Relaxed structures from a DFT study of a free-standing 4.05 nm thick (110) film of Cu (Fm-3m); 32 atomic layers

They can include metastable forms, forms that only their symmetry keeps from distorting, and reference structures, such as a clean host or a free molecule. Many lattices were held, and may come from another functional.

A film (32 Cu atoms), relaxed in PBEsol:
32
Lattice="2.5284 0 0 0 3.5756 0 0 0 54.2" pbc="T T F"
Cu 1.264 1.788 7.598
Cu 0 0 8.735
Cu 1.264 1.788 10.043
Cu 0 0 11.286
Cu 1.264 1.788 12.558
Cu 0 0 13.817
Cu 1.264 1.788 15.086
Cu 0 0 16.349
Cu 1.264 1.788 17.619
Cu 0 0 18.88
Cu 1.264 1.788 20.148
Cu 0 0 21.412
Cu 1.264 1.788 22.677
Cu 0 0 23.939
Cu 1.264 1.788 25.206
Cu 0 0 26.467
Cu 1.264 1.788 27.733
Cu 0 0 28.994
Cu 1.264 1.788 30.261
Cu 0 0 31.523
Cu 1.264 1.788 32.788
Cu 0 0 34.052
Cu 1.264 1.788 35.32
Cu 0 0 36.581
Cu 1.264 1.788 37.851
Cu 0 0 39.114
Cu 1.264 1.788 40.383
Cu 0 0 41.642
Cu 1.264 1.788 42.914
Cu 0 0 44.157
Cu 1.264 1.788 45.465
Cu 0 0 46.602

A film (32 Cu atoms), relaxed in r2SCAN:
32
Lattice="2.5284 0 0 0 3.5756 0 0 0 54.2" pbc="T T F"
Cu 1.264 1.788 7.537
Cu 0 0 8.677
Cu 1.264 1.788 9.994
Cu 0 0 11.249
Cu 1.264 1.788 12.526
Cu 0 0 13.786
Cu 1.264 1.788 15.06
Cu 0 0 16.326
Cu 1.264 1.788 17.594
Cu 0 0 18.861
Cu 1.264 1.788 20.135
Cu 0 0 21.4
Cu 1.264 1.788 22.669
Cu 0 0 23.936
Cu 1.264 1.788 25.205
Cu 0 0 26.465
Cu 1.264 1.788 27.735
Cu 0 0 28.995
Cu 1.264 1.788 30.264
Cu 0 0 31.531
Cu 1.264 1.788 32.8
Cu 0 0 34.065
Cu 1.264 1.788 35.339
Cu 0 0 36.606
Cu 1.264 1.788 37.874
Cu 0 0 39.14
Cu 1.264 1.788 40.414
Cu 0 0 41.674
Cu 1.264 1.788 42.951
Cu 0 0 44.206
Cu 1.264 1.788 45.523
Cu 0 0 46.663
